Relaxed structures: amorphous SiO2/HfO2 with an oxide layer of 75% Y and 25% Sn

Each slab has the added oxide between SiO2 below and HfO2 above. Learned potentials melted, quenched and relaxed it. DFT then relaxed only its middle, for up to 12 steps.

A slab (Hf24O109Si24Sn2Y6), relaxed in r2SCAN:
165
Lattice="10.5 0 0 0 10.5 0 0 0 29" pbc="T T F"
O 10.209 9.089 5.438
O 7.659 10.104 5.428
O 9.969 1.146 5.526
O 5.818 1.536 5.543
O 5.078 9.391 5.503
O 4.571 6.675 5.619
O 2.568 8.235 5.638
O 1.618 2.688 5.789
Si 6.171 0 6.004
O 4.926 4.071 5.99
O 2.42 5.132 6.03
Si 9.177 10.267 5.959
Si 4.148 8.184 6.093
O 7.561 3.459 6.178
Si 1.2 8.951 6.152
O 1.77 10.483 6.164
Si 0.911 1.338 6.295
Si 6.017 2.934 6.382
Si 4.015 5.354 6.407
Si 1.333 4.062 6.623
O 10.188 4.301 6.63
Si 8.727 3.839 7.267
O 0.701 8.116 7.456
O 6.209 0.022 7.634
O 9.097 10.41 7.599
O 4.386 8.223 7.715
O 0.667 1.459 7.894
O 5.759 2.565 7.953
O 4.184 5.686 8.016
O 1.819 3.884 8.145
O 8.077 5.046 8.128
O 8.884 2.545 8.24
Si 9.695 1.157 8.484
Si 5.887 1.155 8.744
Si 4.749 7.035 8.776
O 6.361 6.863 8.986
Si 0.97 7.788 8.991
O 1.387 6.238 9.237
O 4.5 0.243 9.275
O 2.146 8.973 9.291
Si 7.119 5.464 9.44
Si 1.863 4.697 9.516
O 5.929 4.409 9.85
Si 3.564 9.521 9.904
O 9.72 0.645 9.985
O 6.845 1.395 10.009
O 4.266 7.946 10.139
O 10.318 8.114 10.056
O 3.297 4.811 10.211
O 0.91 3.764 10.412
Si 4.641 4.106 10.841
O 7.978 5.763 10.782
O 4.24 2.515 10.999
O 3.171 10.381 11.296
Si 9.669 0.563 11.578
Si 6.834 1.483 11.67
Si 0.164 8.12 11.658
Si 4.083 1.153 11.936
Si 0.428 3.35 11.887
O 5.577 0.55 12.109
O 0.16 1.741 12.109
O 9.573 4.179 12.052
O 1.672 8.015 12.145
O 8.194 0.72 12.152
O 4.798 4.984 12.157
Si 8.835 5.622 12.17
O 10.281 9.668 12.159
O 9.822 6.907 12.275
O 6.753 2.902 12.367
Y 3.552 6.875 12.836
O 1.595 3.659 12.926
O 3.353 1.409 13.336
Y 1.866 10.19 13.519
O 8.095 5.618 13.588
Y 6.207 4.5 13.821
O 3.597 8.858 13.826
O 2.442 5.573 14.304
O 5.075 6.38 14.271
Si 1.493 4.28 14.441
O 10.364 4.242 14.73
O 0.122 0.512 15.096
O 4.81 3.924 15.381
Y 9.375 2.213 15.537
O 2.591 0.1 15.555
O 2.072 3.38 15.646
Y 3.935 1.966 15.698
O 7.726 3.93 15.738
Hf 8.971 5.547 15.749
Sn 3.941 9.06 15.801
Hf 4.128 5.856 15.903
O 7.908 7.137 15.907
O 5.335 0.047 16.034
O 2.709 7.377 15.986
O 5.188 7.708 16.515
O 0.348 8.737 16.735
Hf 1.006 0.084 16.913
O 0.289 5.634 16.949
O 0.168 2.14 17.246
O 7.972 1.778 17.298
O 5.559 5.442 17.493
O 2.771 2.02 17.632
O 5.424 2.13 17.576
O 2.874 5.367 17.64
Hf 6.813 7.193 17.564
Hf 1.405 7.297 17.562
Sn 6.547 0.359 17.675
Hf 1.486 3.737 17.745
O 8.163 5.429 17.712
O 7.603 9.127 17.701
O 2.766 9.22 17.664
Hf 6.658 3.737 17.813
O 10.296 10.454 18.697
O 5.041 0.07 18.968
O 10.387 3.978 19.023
O 10.207 7.347 18.999
O 4.979 7.377 19.126
Y 9.389 1.946 19.193
Hf 3.949 1.958 19.23
Hf 8.998 9.053 19.222
O 5.021 3.797 19.291
Hf 4.084 5.57 19.285
Hf 9.297 5.594 19.357
Hf 3.773 9.039 19.353
O 7.742 3.723 19.533
O 2.417 7.258 19.525
O 7.772 0.281 19.607
O 2.475 3.696 19.579
O 7.729 7.236 19.565
O 2.656 0.322 19.725
O 0.611 2.019 21.185
O 5.862 2.021 21.189
O 0.616 5.522 21.187
O 5.865 5.52 21.188
O 0.614 9.024 21.188
O 5.865 9.023 21.189
O 3.14 2.021 21.387
O 8.39 2.02 21.384
O 3.143 5.519 21.385
O 8.393 5.52 21.382
O 3.142 9.021 21.385
O 8.391 9.021 21.392
Hf 2.029 0.27 21.67
Hf 7.279 0.27 21.674
Hf 2.029 3.77 21.672
Hf 7.278 3.77 21.671
Hf 2.031 7.27 21.671
Hf 7.28 7.27 21.673
Hf 4.614 2.02 22.776
Hf 9.866 2.019 22.772
Hf 4.617 5.519 22.775
Hf 9.865 5.519 22.773
Hf 4.616 9.02 22.774
Hf 9.869 9.019 22.776
O 0.664 0.271 23.145
O 5.912 0.272 23.147
O 0.661 3.77 23.142
O 5.912 3.769 23.145
O 0.663 7.272 23.143
O 5.913 7.268 23.145
O 3.471 0.271 23.198
O 8.723 0.272 23.2
O 3.47 3.771 23.2
O 8.721 3.77 23.195
O 3.472 7.271 23.197
O 8.722 7.267 23.199

A slab (Hf24O109Si24Sn2Y6), relaxed in r2SCAN:
165
Lattice="10.5 0 0 0 10.5 0 0 0 30" pbc="T T F"
O 7.376 3.233 5.409
O 6.539 0.26 5.817
Si 7.037 1.801 6.194
O 9.09 5.178 6.31
O 6.461 5.6 6.364
Si 7.638 4.477 6.45
O 8.537 1.467 6.722
O 4.227 7.091 6.823
O 10.352 9.984 6.779
O 5.668 2.308 6.934
O 6.605 8.215 6.882
O 0.634 2.072 7.003
O 10.481 7.232 7.038
Si 6.073 9.755 7.034
Si 5.798 6.813 7.192
O 4.453 9.65 7.171
Si 9.944 0.983 7.309
O 2.06 8.692 7.304
O 3.15 3.108 7.4
O 0.946 4.693 7.411
Si 10.15 5.696 7.435
Si 3.575 8.362 7.641
Si 0.469 8.68 7.555
Si 1.544 3.213 7.74
O 7.687 3.846 7.948
Si 4.573 2.698 8.06
O 6.627 10.364 8.45
O 5.784 6.479 8.8
O 9.738 0.863 8.909
O 9.519 5.755 8.928
O 4.537 1.378 9.016
O 5.279 3.87 8.975
O 0.088 8.867 9.137
O 3.736 7.984 9.23
O 1.504 2.949 9.328
Si 6.876 3.673 9.333
Si 5.978 0.838 9.582
O 7.039 2.094 9.675
Si 10.423 10.273 9.905
O 1.455 0.276 10.02
Si 4.771 6.988 9.996
O 7.596 4.634 10.412
Si 9.069 5.332 10.39
Si 1.772 1.781 10.499
O 3.921 5.79 10.656
O 10.222 4.436 11.005
O 5.594 7.805 11.143
O 5.572 0.756 11.163
O 3.122 1.604 11.346
O 9.042 6.651 11.333
O 9.643 10.069 11.319
O 0.653 2.119 11.601
O 4.75 3.488 11.583
Si 4.603 1.887 11.894
Si 3.716 4.735 11.882
O 2.156 4.224 12.001
Si 0.622 3.659 12.083
O 7.231 9.559 12.273
Si 5.962 8.569 12.53
Si 8.789 9.713 12.637
Si 9.508 6.706 12.866
O 4.672 9.455 13.019
O 4.085 5.439 13.262
O 9.152 8.248 13.291
O 10.321 3.556 13.445
O 4.88 1.79 13.481
O 0.476 6.436 13.451
O 8.532 5.81 13.847
O 6.295 7.566 13.772
O 9.101 0.178 13.925
O 2.862 8.153 14.366
Si 3.805 9.45 14.382
O 3.065 0.298 14.857
Y 4.558 6.571 14.879
Sn 9.631 4.459 14.992
Sn 4.184 1.883 15.294
Y 1.061 7.404 15.281
Y 7.973 7.395 15.356
Si 9.151 10.212 15.497
O 4.833 9.03 15.625
O 4.351 3.888 15.691
O 10.016 8.866 15.728
O 8.137 3.58 15.822
O 0.905 3.932 15.771
O 7.617 9.607 15.822
O 9.784 6.163 16.232
O 5.758 1.218 16.348
O 2.8 6.195 16.328
O 6.328 6.36 16.468
O 9.59 0.854 16.552
Y 6.393 4.114 16.745
Hf 2.47 4.204 16.688
Hf 5.976 9.875 16.945
O 2.925 2.152 17.008
O 8.066 7.824 18.322
O 4.989 8.25 18.261
O 5.446 3.005 18.441
O 1.546 4.982 18.376
Y 9.861 6.458 18.448
O 1.093 7.782 18.368
Hf 9.841 1.05 18.494
O 7.821 5.138 18.455
O 4.764 5.426 18.525
Y 3.012 6.785 18.547
O 1.174 10.44 18.499
O 7.719 10.451 18.474
O 4.718 0.309 18.641
Hf 6.401 6.721 18.719
Hf 2.699 1.259 18.808
O 0.777 2.385 19.076
O 8.403 2.427 19.055
Hf 6.505 1.504 19.221
O 3.115 2.852 19.98
Hf 1.083 9.045 20.004
Hf 1.383 4.027 20.118
Hf 4.762 4.094 20.081
Hf 8.036 4.088 20.142
Hf 8.145 9.087 20.059
Hf 4.662 9.293 20.113
O 2.967 8.18 20.207
O 9.842 7.968 20.274
O 6.388 8.054 20.337
O 9.788 0.046 20.354
O 9.951 4.938 20.365
O 6.428 5.421 20.547
O 2.917 0.148 20.555
O 2.96 5.331 20.574
O 6.382 0.083 20.654
O 6.418 2.849 20.705
O 1.172 4.18 22.228
O 4.666 4.181 22.227
O 8.169 4.185 22.222
O 1.167 9.431 22.224
O 4.675 9.432 22.223
O 8.165 9.433 22.225
O 1.168 1.456 22.424
O 4.671 1.456 22.418
O 8.169 1.461 22.409
O 1.171 6.706 22.42
O 4.669 6.708 22.416
O 8.168 6.709 22.417
Hf 2.918 0.344 22.707
Hf 6.421 0.341 22.707
Hf 9.916 0.343 22.708
Hf 2.92 5.591 22.712
Hf 6.418 5.593 22.707
Hf 9.919 5.594 22.707
Hf 1.169 2.929 23.812
Hf 4.671 2.926 23.809
Hf 8.169 2.927 23.804
Hf 1.169 8.177 23.808
Hf 4.67 8.177 23.807
Hf 8.168 8.178 23.809
O 2.921 1.778 24.235
O 6.423 1.776 24.232
O 9.914 1.78 24.235
O 2.918 4.219 24.186
O 6.417 4.218 24.178
O 9.917 4.221 24.179
O 2.921 7.03 24.235
O 6.418 7.027 24.234
O 9.919 7.029 24.233
O 2.919 9.47 24.176
O 6.418 9.47 24.183
O 9.914 9.471 24.18

A slab (Hf24O109Si24Sn2Y6), relaxed in r2SCAN:
165
Lattice="10.5 0 0 0 10.5 0 0 0 29" pbc="T T F"
O 6.931 1.698 5.071
O 6.355 4.455 5.301
O 7.755 9.486 5.295
O 8.863 3.273 5.42
O 6.727 7.056 5.57
Si 7.271 3.165 5.715
O 9.401 7.14 5.658
Si 6.895 0.259 5.873
O 0.881 2.665 5.908
O 5.298 10.439 5.875
O 4.234 6.1 5.985
Si 8.002 7.991 5.957
Si 5.842 5.8 6.116
O 1.516 6.285 6.124
O 3.029 1.208 6.493
O 3.01 3.944 6.515
Si 10.006 3.238 6.557
Si 2.876 5.554 6.709
Si 10.464 6.344 6.664
Si 2.219 2.569 6.827
O 10.113 4.796 7.003
Si 4.367 0.51 7.078
O 7.133 3.147 7.328
O 7.339 0.576 7.431
O 8.03 8.326 7.542
O 6.109 5.636 7.703
O 9.803 2.257 7.876
O 5.075 1.674 7.981
O 4.183 9.731 8.041
O 10.271 7.116 8.088
Si 6.678 1.872 8.198
O 1.374 0.116 8.315
O 2.779 5.827 8.309
O 1.797 2.549 8.407
Si 0.564 1.522 8.694
Si 8.895 7.682 8.746
Si 2.68 9.87 9.011
Si 6.678 5.502 9.215
O 7.775 6.7 9.449
O 2 8.484 9.467
O 6.877 1.74 9.756
O 7.593 4.28 9.799
Si 3.563 5.623 9.78
O 9.194 8.897 9.756
O 5.182 5.359 9.92
O 0.117 1.318 10.203
O 10.334 4.265 10.155
O 3.227 0.096 10.364
O 2.607 4.485 10.449
Y 5.481 0.456 10.679
Si 8.85 4.171 10.842
O 3.427 6.919 10.793
O 0.886 6.462 10.884
Si 1.961 7.657 10.862
O 6.72 9.285 10.905
Si 1.103 4.837 11.039
Si 8.307 9.214 11.098
Si 9.755 1.405 11.573
O 8.781 0.145 11.703
O 8.862 2.756 11.652
O 8.716 5.343 11.928
O 8.854 8.074 12.09
O 1.691 8.566 12.184
Y 2.349 0.276 12.542
O 1.04 4.329 12.537
O 4.587 1.1 12.581
O 0.396 1.345 12.721
Si 8.562 6.674 12.825
O 7.04 6.727 13.345
O 5.033 3.639 13.551
Si 4.455 2.176 13.819
Y 5.307 5.692 13.994
O 9.709 6.688 14.009
O 2.81 2.078 14.065
Y 0.816 3.062 14.215
Hf 1.065 8.067 14.264
O 2.251 9.674 14.467
O 2.528 6.653 14.565
O 10.02 9.199 14.937
O 4.929 1.457 15.22
O 7.96 1.474 15.607
O 0.642 1.358 15.653
O 6.827 5.919 15.765
Y 8.667 7.489 15.848
Hf 9.536 0.311 16.039
O 4.357 5.336 16.024
Y 2.823 0.607 16.081
O 1.004 4.205 16.063
Sn 6.374 0.396 16.206
O 7.678 9.379 16.158
Sn 2.244 5.808 16.35
O 0.689 7.356 16.401
O 4.756 9.762 16.673
Si 5.747 5.487 16.867
O 6.234 4.277 17.835
O 10.075 9.911 17.766
O 2.26 1.823 17.926
O 2.509 9.658 17.877
O 6.479 1.407 17.975
O 9.549 1.933 18.038
O 9.413 4.474 18
O 2.455 4.619 17.987
O 5.559 6.671 17.975
O 2.736 7.124 18.007
Hf 0.829 3.343 18.124
O 8.901 7.519 18.172
Hf 0.915 8.472 18.285
Hf 4.352 8.494 18.264
Hf 7.85 3.093 18.454
O 6.365 9.023 18.684
Si 7.815 8.403 19.095
Hf 9.812 0.583 19.603
Hf 2.599 0.697 19.581
Hf 9.499 5.734 19.598
Hf 5.978 0.511 19.724
Hf 2.637 5.734 19.673
O 4.245 9.87 19.699
O 0.734 4.637 19.77
Hf 5.867 5.579 19.765
O 7.755 4.59 19.904
O 0.703 7.168 19.874
O 8.315 9.73 19.854
O 0.946 9.891 19.875
O 4.243 4.606 19.979
O 4.396 1.761 20.108
O 7.801 1.877 20.1
O 0.842 1.978 20.068
O 4.307 7.177 20.109
O 7.636 7.163 20.156
O 2.561 0.766 21.774
O 6.063 0.767 21.773
O 9.559 0.76 21.771
O 2.555 6.015 21.771
O 6.061 6.017 21.769
O 9.564 6.01 21.769
O 2.561 3.291 21.962
O 6.06 3.293 21.96
O 9.56 3.286 21.965
O 2.561 8.541 21.963
O 6.06 8.543 21.96
O 9.562 8.538 21.962
Hf 0.811 2.173 22.254
Hf 4.311 2.176 22.255
Hf 7.809 2.173 22.256
Hf 0.81 7.421 22.256
Hf 4.309 7.427 22.252
Hf 7.81 7.425 22.25
Hf 2.56 4.759 23.353
Hf 6.061 4.76 23.351
Hf 9.561 4.758 23.354
Hf 2.561 10.008 23.355
Hf 6.062 10.009 23.354
Hf 9.561 10.007 23.354
O 0.808 0.798 23.726
O 4.311 0.801 23.725
O 7.811 0.8 23.73
O 0.808 6.049 23.73
O 4.309 6.051 23.721
O 7.81 6.052 23.722
O 0.812 3.608 23.78
O 4.311 3.61 23.78
O 7.808 3.611 23.78
O 0.811 8.857 23.782
O 4.312 8.859 23.782
O 7.81 8.859 23.777

A slab (Hf24O109Si24Sn2Y6), relaxed in r2SCAN:
165
Lattice="10.5 0 0 0 10.5 0 0 0 30" pbc="T T F"
O 0.493 5.216 5.463
O 2.573 7.153 5.65
O 10.473 7.84 5.905
O 10.097 2.412 6.066
Si 1.056 6.641 6.088
O 5.292 7.533 6.17
O 3.752 9.564 6.202
O 7.954 8.522 6.316
Si 0.107 3.94 6.455
O 7.368 5.939 6.53
Si 3.743 7.962 6.503
O 5.491 1.182 6.669
Si 6.806 7.455 6.786
O 10.063 10.273 6.793
O 2.925 1.389 6.941
Si 9.496 8.738 6.858
Si 4.159 0.345 7.095
O 8.011 1.134 7.202
Si 9.605 1.288 7.174
O 1.523 3.655 7.159
O 6.892 3.44 7.323
O 9.396 4.462 7.392
Si 6.64 1.864 7.6
Si 7.82 4.749 7.556
O 1.114 6.364 7.68
Si 2.595 2.684 7.832
O 3.295 7.754 8.067
O 3.906 3.559 8.151
O 6.683 7.696 8.398
O 9.544 8.254 8.419
O 5.128 5.672 8.619
O 4.412 10.347 8.631
O 10.08 1.79 8.668
Si 2.109 6.927 8.812
O 7.615 5.301 9.074
O 6.284 1.548 9.165
O 2.072 2.208 9.268
Si 4.027 4.717 9.272
Si 6.416 6.373 9.282
O 2.715 5.615 9.554
O 0.741 10.241 9.566
Si 0.722 1.363 9.717
Si 0.021 8.778 9.67
Si 5.178 0.571 9.866
O 1.28 7.782 9.862
O 4.529 4.124 10.693
O 6.321 6.934 10.747
O 4.252 1.532 10.777
O 5.719 9.913 10.869
O 9.75 8.698 11.085
O 0.223 1.721 11.221
O 9.418 6.023 11.521
Si 4.47 2.85 11.699
O 8.247 2.804 11.892
O 3.313 9.537 12.083
Si 9.517 7.507 12.194
Si 4.892 9.488 12.235
Si 6.587 7.083 12.324
Si 9.771 2.28 12.405
Sn 8.374 4.704 12.54
O 5.791 2.666 12.597
O 3.188 3.029 12.689
O 7.998 7.815 12.732
O 6.593 5.542 12.823
O 5.4 8.04 12.828
O 10.271 3.686 13.05
O 5.505 0.076 13.345
O 0.251 7.532 13.265
O 9.176 1.199 13.495
Y 1.69 9.38 13.504
Hf 7.099 1.642 13.644
O 1.653 1.092 13.803
Si 2.667 2.331 14.056
O 8.749 5.411 14.379
Y 0.622 5.451 14.629
O 3.46 8.939 14.749
O 7.486 3.191 14.816
O 3.941 1.85 14.984
O 1.777 3.354 14.972
Sn 4.633 0.016 15.227
O 6.653 0.473 15.467
O 0.567 9.782 15.466
Si 8.317 4.361 15.551
Y 0.251 1.511 15.717
O 2.492 5.83 15.764
O 9.804 4.009 16.175
O 10.2 6.735 16.251
Y 3.538 7.54 16.488
O 8.853 1.238 16.673
O 8.382 9.167 16.711
Si 7.7 0.142 16.762
O 7.618 5.143 16.82
Hf 10.314 8.652 16.866
O 4.045 9.894 17.026
Y 2.594 3.922 17.058
O 1.917 1.657 17.228
O 1.817 8.172 17.569
Hf 9.62 5.478 17.842
O 4.539 4.327 17.901
O 6.683 0.157 18.025
O 1.055 5.032 18.204
O 5.055 7.126 18.201
Hf 2.725 0.127 18.28
Hf 6.218 5.437 18.404
O 0.453 10.192 18.514
O 10.037 7.418 18.704
O 6.542 3.584 19.024
O 4.23 1.192 19.083
O 9.586 3.809 19.09
O 8.04 6.01 19.35
O 2.651 3.369 19.497
Hf 1.495 7.693 19.528
Hf 4.598 3.051 19.622
O 2.98 9.028 19.742
Hf 6.535 0.18 19.944
O 8.278 1.276 19.952
Hf 0.866 3.985 20.007
O 2.811 6.373 19.995
Hf 9.937 0.239 20.157
Hf 4.47 7.423 20.171
O 8.232 9.29 20.15
Hf 8.953 7.49 20.399
Y 8.019 3.318 20.486
O 5.571 5.703 20.504
O 0.36 2.007 20.717
O 5.647 9.025 20.726
O 5.94 1.998 20.828
O 0.237 5.791 20.76
O 0.224 8.834 20.789
O 4.268 0.298 22.383
O 9.518 0.295 22.379
O 4.268 3.802 22.385
O 9.519 3.797 22.375
O 4.267 7.298 22.386
O 9.517 7.296 22.376
O 1.548 0.295 22.582
O 6.797 0.294 22.569
O 1.549 3.793 22.579
O 6.798 3.795 22.57
O 1.548 7.296 22.581
O 6.794 7.292 22.577
Hf 0.435 2.044 22.864
Hf 5.683 2.044 22.86
Hf 0.435 5.544 22.861
Hf 5.681 5.542 22.868
Hf 0.434 9.044 22.864
Hf 5.683 9.044 22.863
Hf 3.022 0.294 23.971
Hf 8.268 0.292 23.961
Hf 3.02 3.794 23.972
Hf 8.271 3.792 23.96
Hf 3.02 7.295 23.973
Hf 8.271 7.291 23.962
O 4.318 2.048 24.337
O 9.566 2.047 24.335
O 4.317 5.545 24.347
O 9.566 5.542 24.332
O 4.319 9.047 24.341
O 9.567 9.041 24.335
O 1.875 2.045 24.396
O 7.124 2.042 24.384
O 1.875 5.545 24.392
O 7.125 5.54 24.39
O 1.876 9.045 24.395
O 7.126 9.045 24.385

A slab (Hf24O109Si24Sn2Y6), relaxed in r2SCAN:
165
Lattice="10.5 0 0 0 10.5 0 0 0 29" pbc="T T F"
O 1.396 0.926 5.154
O 4.021 1.155 5.196
O 2.792 8.955 5.201
O 6.609 2.054 5.349
O 0.823 3.657 5.46
Si 2.76 0.124 5.614
O 9.337 1.757 5.601
O 4.731 3.863 5.724
O 4.261 6.503 5.651
Si 0.438 2.083 5.844
Si 5.057 2.26 5.882
O 1.676 6.366 6.048
Si 2.963 7.455 6.032
O 9.622 5.495 6.261
Si 7.914 2.068 6.355
Si 0.707 5.04 6.398
Si 5.08 5.308 6.449
O 6.716 5.609 6.462
Si 8.201 5.135 7.031
O 8.079 3.522 7.059
O 2.84 0.066 7.233
O 0.707 1.94 7.426
O 7.493 1.018 7.545
O 5.08 1.998 7.495
O 3.342 8.028 7.509
O 5.368 9.921 7.808
O 1.086 4.467 7.91
O 4.499 5.243 7.979
Si 3.788 9.513 8.002
Si 6.01 0.874 8.224
O 8.447 5.785 8.488
Si 0.792 3.009 8.629
O 2.094 2.622 9.481
Si 4.715 5.425 9.547
O 10.043 3.007 9.634
O 3.522 9.633 9.565
O 6.314 5.426 9.808
O 5.937 1.106 9.865
Si 7.882 5.743 9.978
O 4.308 6.854 10.199
O 3.769 4.39 10.377
O 8.496 7.089 10.641
Si 2.939 3.039 10.782
O 8.04 1.992 10.914
O 8.462 4.597 10.928
Si 9.142 3.157 10.965
Si 6.467 1.94 11.218
O 3.802 1.859 11.34
O 10.414 8.796 11.33
Y 4.17 10.313 11.393
O 5.911 3.407 11.568
Si 9.675 7.388 11.735
Si 4.545 7.058 11.775
O 0.538 0.803 11.917
O 1.811 3.334 11.993
O 5.34 8.432 12.144
O 0.239 6.335 12.288
Si 0.774 9.742 12.314
O 9.877 3.054 12.401
O 5.722 6.036 12.431
O 2.362 9.548 12.38
O 6.204 0.949 12.498
O 3.192 6.997 12.603
Si 0.745 2.228 12.696
Si 5.526 4.369 12.853
O 8.663 7.785 13.008
O 4.024 4.357 13.382
Y 2.034 5.355 13.356
Hf 6.606 7.759 13.737
O 6.743 4.13 13.848
O 0.348 9.338 13.902
Si 5.989 0.361 14.036
O 4.468 10.388 14.025
O 1.048 1.97 14.225
O 7.015 9.611 14.174
Y 3.059 8.748 14.349
Sn 9.583 7.851 14.791
O 2.611 6.651 15.138
O 5.131 7.668 15.103
O 0.143 6.211 15.195
O 7.81 6.868 15.168
O 6.338 1.31 15.332
Y 7.538 4.767 15.613
Y 0.374 0.471 15.661
O 8.965 1.418 15.924
Sn 4.129 6.291 16.232
O 9.454 9.164 16.209
O 2.091 9.553 16.154
O 9.532 4.185 16.323
O 1.79 4.299 16.265
Si 0.39 5.079 16.323
O 5.499 4.889 16.362
Si 7.499 1.414 16.469
O 7.253 2.843 17.31
O 7.309 0.285 17.706
O 3.868 7.78 17.696
O 0.433 0.081 17.992
O 3.907 2.763 18.036
O 0.337 5.411 17.968
O 7.567 8.013 18.042
O 7.482 5.163 18.143
O 3.773 5.287 18.063
O 0.487 7.995 18.09
Y 5.659 9.114 18.077
Hf 2.19 9.223 18.125
O 3.885 10.455 18.102
O 0.426 2.812 18.198
Hf 2.2 3.831 18.337
Hf 5.57 3.973 18.259
Hf 9.296 9.053 18.261
Hf 9.164 3.896 18.389
Hf 7.351 1.135 19.647
Hf 0.441 1.296 19.591
Hf 3.937 1.276 19.555
O 5.801 2.391 19.608
O 8.958 2.354 19.647
Hf 0.497 6.629 19.631
Hf 3.913 6.593 19.63
Hf 7.46 6.614 19.563
O 5.646 7.609 19.701
O 2.21 2.376 19.834
O 2.269 7.712 19.782
O 9.229 7.639 19.855
O 9.107 10.331 19.948
O 2.105 5.108 19.997
O 5.578 5.074 19.981
O 9.271 5.095 20.03
O 5.733 10.345 20.021
O 2.099 10.384 19.989
O 0.411 0.984 21.688
O 3.92 0.984 21.69
O 7.41 0.985 21.691
O 0.415 6.235 21.688
O 3.918 6.233 21.689
O 7.412 6.235 21.689
O 0.415 3.704 21.877
O 3.917 3.703 21.879
O 7.419 3.705 21.881
O 0.411 8.956 21.891
O 3.914 8.955 21.888
O 7.409 8.954 21.89
Hf 2.166 4.818 22.166
Hf 5.667 4.821 22.166
Hf 9.166 4.819 22.167
Hf 2.162 10.066 22.172
Hf 5.662 10.071 22.177
Hf 9.159 10.067 22.174
Hf 0.413 2.232 23.271
Hf 3.915 2.232 23.273
Hf 7.415 2.233 23.275
Hf 0.411 7.478 23.277
Hf 3.913 7.479 23.277
Hf 7.409 7.479 23.278
O 2.163 0.932 23.644
O 9.16 0.933 23.647
O 2.162 6.179 23.644
O 5.664 6.181 23.648
O 9.163 6.181 23.646
O 5.663 0.936 23.654
O 2.164 3.374 23.691
O 5.665 3.379 23.692
O 9.167 3.377 23.697
O 2.162 8.622 23.7
O 5.66 8.626 23.706
O 9.159 8.623 23.702

A slab (Hf24O109Si24Sn2Y6), relaxed in r2SCAN:
165
Lattice="10.5 0 0 0 10.5 0 0 0 29" pbc="T T F"
O 1.267 0.123 5.061
O 2.345 2.781 5.232
O 0.49 7.967 5.165
O 6.557 0.323 5.255
O 9.202 10.196 5.301
O 3.813 0.568 5.372
O 9.549 5.747 5.553
Si 0.176 9.542 5.633
Si 2.338 1.19 5.69
O 1.743 5.409 5.718
O 5.148 8.707 5.662
O 7.135 4.186 5.879
O 4.388 4.452 5.946
Si 5.132 10.328 5.918
Si 0.481 6.482 5.951
O 7.004 6.656 5.974
Si 2.765 4.144 6.088
Si 7.849 10.387 6.186
Si 8.097 5.47 6.254
Si 6.256 7.944 6.593
Si 5.749 4.013 6.769
O 7.51 8.94 6.857
O 0.181 9.492 7.247
O 1.971 1.234 7.274
O 5.652 2.505 7.323
O 7.8 0.941 7.447
O 5.297 0.058 7.544
O 0.517 6.892 7.525
O 2.685 3.723 7.658
O 8.501 5.274 7.83
O 5.387 7.601 7.923
Si 6.307 1.23 8.095
O 5.978 4.854 8.16
Si 0.326 8.301 8.315
Si 2.272 2.344 8.403
O 2.338 8.273 8.491
Si 3.922 7.833 8.878
Si 7.328 5.289 8.982
O 3.437 1.786 9.373
O 1.023 2.685 9.407
O 9.866 8.241 9.543
O 6.376 1.396 9.663
O 3.891 6.404 9.721
O 7.622 6.723 9.753
O 4.294 8.913 10.073
O 7.408 4.187 10.169
O 1.804 5.027 10.26
Si 8.898 7.374 10.549
Si 1.324 3.566 10.754
Si 3.183 1.395 10.931
Si 2.829 6.101 10.92
O 2.424 10.471 11.063
Si 6.141 1.171 11.24
O 9.776 6.213 11.242
O 2.26 7.648 11.321
Si 3.233 9.053 11.311
O 2.391 2.65 11.613
O 8.512 8.476 11.633
O 6.55 10.173 11.57
O 4.606 1.399 11.667
Si 7.137 3.975 11.747
O 0.111 3.773 11.759
O 6.96 2.371 11.994
O 5.963 4.982 12.33
Si 9.851 5.057 12.389
O 3.185 5.498 12.379
Si 7.291 9.085 12.511
O 8.388 4.424 12.61
O 6.359 7.751 12.755
O 3.778 9.04 12.8
Si 6.153 6.273 13.386
Y 2.897 7.349 13.749
O 7.837 9.939 13.748
O 10.331 5.571 13.824
Y 3.953 3.865 14.192
O 7.328 5.951 14.42
O 4.82 6.267 14.351
O 5.55 2.365 14.514
Hf 8.43 1.172 14.67
O 9.264 3.029 14.848
O 10.109 0.536 15.278
Hf 9.032 5.057 15.371
O 1.838 7.912 15.382
O 2.324 3.63 15.541
Y 0.619 2.431 16.237
O 4.843 4.28 16.229
Y 0.664 9.354 16.279
O 7.474 1.031 16.358
Sn 5.99 2.539 16.412
O 7.412 4.136 16.445
Y 6.138 6.036 16.377
O 8.417 6.941 16.54
O 1.958 0.577 16.639
O 9.923 4.636 17.072
Y 3.183 4.234 17.702
O 4.47 2.072 17.751
O 4.58 6.382 17.936
O 9.486 9.469 18.003
O 9.528 2.215 18.101
O 1.568 9.007 18.243
O 4.119 9.409 18.243
O 6.938 9.373 18.248
Sn 3.022 0.666 18.336
O 6.946 2.426 18.334
O 1.759 2.544 18.259
O 1.907 5.984 18.257
Hf 8.336 4.014 18.383
O 7.2 5.85 18.429
Hf 8.232 7.754 18.358
Hf 8.224 0.593 18.513
Hf 3.084 7.649 18.663
O 9.819 7.396 19.539
O 4.553 4.181 19.552
Hf 0.425 2.393 19.756
Hf 5.547 2.45 19.82
O 9.787 4.219 19.773
Hf 0.651 5.762 19.8
Hf 5.683 5.908 19.792
Hf 0.329 9.325 19.758
Hf 5.575 9.422 19.779
O 1.733 0.551 20.042
O 9.704 0.569 19.974
O 4.44 0.737 19.955
O 4.485 7.636 20.137
O 7.001 0.613 20.192
O 7.034 7.675 20.191
O 1.743 4.093 20.312
O 7.042 4.087 20.25
O 1.778 7.603 20.305
O 0.631 2.365 21.887
O 5.877 2.37 21.892
O 0.623 5.869 21.891
O 5.874 5.864 21.877
O 0.624 9.359 21.893
O 5.877 9.36 21.886
O 3.155 2.363 22.086
O 8.404 2.367 22.081
O 3.148 5.864 22.079
O 8.402 5.867 22.09
O 3.152 9.362 22.08
O 8.403 9.368 22.093
Hf 2.04 0.613 22.372
Hf 7.291 0.617 22.376
Hf 2.039 4.114 22.37
Hf 7.288 4.117 22.371
Hf 2.034 7.614 22.374
Hf 7.29 7.616 22.371
Hf 4.623 2.364 23.475
Hf 9.874 2.366 23.47
Hf 4.625 5.863 23.462
Hf 9.873 5.866 23.478
Hf 4.623 9.361 23.468
Hf 9.875 9.365 23.48
O 0.668 0.616 23.843
O 5.917 0.613 23.844
O 0.668 4.117 23.843
O 5.917 4.121 23.843
O 5.916 7.61 23.839
O 3.477 0.612 23.899
O 8.728 0.622 23.904
O 3.477 4.115 23.896
O 8.726 4.114 23.9
O 0.667 7.616 23.852
O 3.476 7.614 23.895
O 8.725 7.617 23.905
